Relaxed point defects in Cu2CdGeSe4 (I-42m)

Each is one defect in a periodic cell, named by the atoms that it adds and removes. Nearby atoms may have rearranged, and its site needn't be the most stable one. Unless it was free, the lattice is the bulk crystal's, which may come from another functional.

Ga in place of one Ge atom (Cd16Cu32GaGe15Se64, charge -1), relaxed in r2SCAN:
128
Lattice="0 -11.5458 -11.0811 -11.5458 0 -11.0811 11.5458 0 -11.0811" pbc="T T T"
Cu 2.88 -11.541 -30.466
Se 1.335 -10.211 -29.21
Cd -2.856 -8.693 -27.667
Cd 2.851 -8.694 -27.719
Se -1.33 -10.216 -26.197
Se 4.445 -10.218 -26.201
Se 1.328 -7.1 -26.201
Cu -8.657 -11.544 -24.928
Cu -2.882 -11.537 -24.935
Cu -5.764 -8.659 -24.936
Cu -0.006 -8.663 -24.941
Cu 0 -2.888 -24.931
Se -4.22 -9.993 -23.654
Se 1.559 -9.988 -23.677
Se 7.325 -9.991 -23.663
Se -1.556 -7.328 -23.657
Se 4.221 -7.328 -23.662
Se 1.555 -4.223 -23.663
Cd -5.776 -11.539 -22.151
Ge -2.893 -8.655 -22.167
Ge 2.881 -8.665 -22.172
Cd -5.774 -5.773 -22.153
Cd -0.009 -5.773 -22.155
Cd 5.771 -5.771 -22.154
Cd -0.004 0.001 -22.127
Se -7.333 -9.985 -20.669
Se -1.556 -9.989 -20.671
Se 4.217 -9.983 -20.663
Se -4.22 -7.331 -20.656
Se 1.56 -7.329 -20.664
Se 7.332 -7.331 -20.665
Se -1.563 -4.217 -20.672
Se 4.212 -4.213 -20.665
Se 9.983 -9.979 -20.649
Se 1.56 -1.564 -20.648
Cu -11.536 -8.66 -19.385
Cu -5.78 -8.66 -19.39
Cu -0.001 -8.658 -19.395
Cu 5.776 -8.659 -19.389
Cu -8.654 -5.778 -19.39
Cu -2.888 -5.77 -19.391
Cu 2.887 -5.771 -19.391
Cu 8.662 -5.775 -19.389
Cu -5.765 -2.887 -19.389
Cu -0.011 -2.886 -19.387
Cu 5.769 -2.886 -19.389
Cu -2.882 -0.007 -19.389
Se -4.44 -10.214 -18.122
Se 1.335 -10.214 -18.123
Se 7.108 -10.214 -18.126
Se -7.109 -7.111 -18.11
Se -1.335 -7.107 -18.121
Se 4.441 -7.105 -18.122
Se 10.213 -7.108 -18.123
Se -4.433 -4.437 -18.111
Se 1.332 -4.441 -18.126
Se 7.104 -4.443 -18.123
Se -1.335 -1.335 -18.131
Se 4.437 -1.334 -18.124
Cd -2.893 -8.657 -16.616
Cd 2.889 -8.655 -16.611
Ge -5.773 -5.772 -16.632
Ge -0.002 -5.765 -16.628
Ge 5.771 -5.773 -16.622
Ge 11.545 -5.781 -16.628
Cd -8.658 -2.889 -16.614
Cd -2.853 -2.851 -16.639
Cd 2.849 -2.855 -16.587
Cd 8.654 -2.891 -16.613
Ga -0.002 0 -16.629
Ge 5.762 0 -16.628
Se -1.329 -10.218 -15.122
Se 4.446 -10.217 -15.124
Se -4.445 -7.096 -15.122
Se 1.329 -7.099 -15.124
Se 7.105 -7.105 -15.136
Se -7.098 -4.446 -15.123
Se -1.326 -4.442 -15.122
Se 4.438 -4.44 -15.136
Se 10.216 -4.446 -15.125
Se -4.443 -1.326 -15.121
Se 1.328 -1.328 -15.116
Se 7.1 -1.329 -15.125
Cu -5.771 -8.659 -13.856
Cu -8.658 -5.774 -13.854
Cu -2.883 -5.768 -13.855
Cu 2.889 -5.768 -13.852
Cu 8.657 -5.779 -13.854
Cu -5.767 -2.884 -13.856
Cu 0.015 -2.885 -13.854
Cu 5.768 -2.888 -13.856
Cu 2.883 -0.008 -13.859
Cu 0.003 -8.658 -13.849
Cu 8.658 -0.002 -13.848
Se 1.551 -9.996 -12.573
Se -1.553 -7.324 -12.582
Se 4.226 -7.325 -12.589
Se -4.218 -4.219 -12.579
Se 1.557 -4.223 -12.573
Se 7.321 -4.225 -12.59
Se -7.322 -1.556 -12.582
Se -1.556 -1.561 -12.596
Se 4.222 -1.557 -12.575
Se 9.995 -1.553 -12.575
Ge -2.882 -8.663 -11.085
Ge 2.89 -8.654 -11.089
Cd 0.004 -5.772 -11.07
Ge -8.667 -2.88 -11.085
Ge -2.882 -2.881 -11.089
Ge 2.891 -2.891 -11.086
Ge 8.651 -2.892 -11.09
Cd -0.001 0.001 -11.1
Cd 5.771 -0.005 -11.073
Se 1.561 -7.329 -9.588
Se -1.561 -4.214 -9.58
Se 4.219 -4.215 -9.575
Se -4.217 -1.562 -9.581
Se 1.556 -1.555 -9.59
Se 7.33 -1.56 -9.59
Cu 0.003 -2.887 -8.314
Cu -2.886 0.001 -8.316
Cu 2.891 -0.001 -8.315
Se 1.336 -4.441 -7.04
Se -1.333 -1.334 -7.042
Se 4.441 -1.336 -7.04
Ge -0.001 0 -5.547
Ge 5.781 0 -5.548
Se 1.328 -1.327 -4.04

One Cu vacancy (Cd8Cu15Ge8Se32), relaxed in r2SCAN:
63
Lattice="-11.5458 0 0 0 -11.5458 0 17.3187 17.3187 11.0811" pbc="T T T"
Ge -2.891 -8.689 0.024
Ge -8.654 -8.624 0.025
Cd -5.773 -5.757 0.002
Ge -8.684 -2.879 0.001
Ge -2.862 -2.889 0.001
Cd -5.772 -0.011 0.002
Cd 0.049 -5.85 0.069
Cd -0.049 0.083 0.07
Se -4.225 -7.313 1.497
Se -7.344 -4.21 1.501
Se -1.55 -4.24 1.503
Se -4.202 -1.558 1.501
Se 1.55 -1.528 1.503
Se -7.32 1.545 1.497
Se 1.535 -7.438 1.556
Se -1.535 1.67 1.556
Cu 2.845 -5.806 2.709
Cu -2.845 0.038 2.709
Cu -2.851 -5.812 2.832
Cu -5.774 -2.884 2.771
Cu 0 -2.884 2.766
Cu 2.851 0.045 2.831
Cu -5.773 2.888 2.776
Se -4.448 -4.455 4.04
Se 1.345 -4.432 4.044
Se -1.344 -1.336 4.044
Se 4.447 -1.313 4.04
Se -4.416 1.339 4.039
Se 1.218 1.354 3.985
Se -1.219 4.424 3.986
Se 4.417 4.439 4.038
Cd 2.9 -2.883 5.54
Cd 8.646 -2.884 5.539
Ge 0.033 -0.003 5.517
Ge 5.778 0.027 5.54
Cd 2.807 2.839 5.471
Cd -2.807 2.939 5.472
Ge -0.033 5.781 5.517
Ge 5.768 5.751 5.54
Se 10.217 1.321 7.019
Se 4.421 1.358 7.022
Se 7.124 4.42 7.022
Se 1.329 4.457 7.019
Se 4.454 7.102 7.046
Se 10.205 7.116 7.043
Se 1.341 10.208 7.044
Se 7.092 10.222 7.046
Cu 5.772 2.889 8.311
Cu 11.546 2.889 8.281
Cu 2.888 5.768 8.309
Cu 8.652 5.773 8.313
Cu 5.774 8.661 8.341
Cu 11.546 8.662 8.312
Cu 2.895 11.55 8.313
Cu 8.657 11.556 8.309
Se 4.242 4.241 9.6
Se 9.986 4.208 9.576
Se 7.341 7.333 9.604
Se 13.092 7.322 9.579
Se 4.205 9.99 9.603
Se 10 10.003 9.579
Se 7.304 13.084 9.6
Se 13.106 13.116 9.576
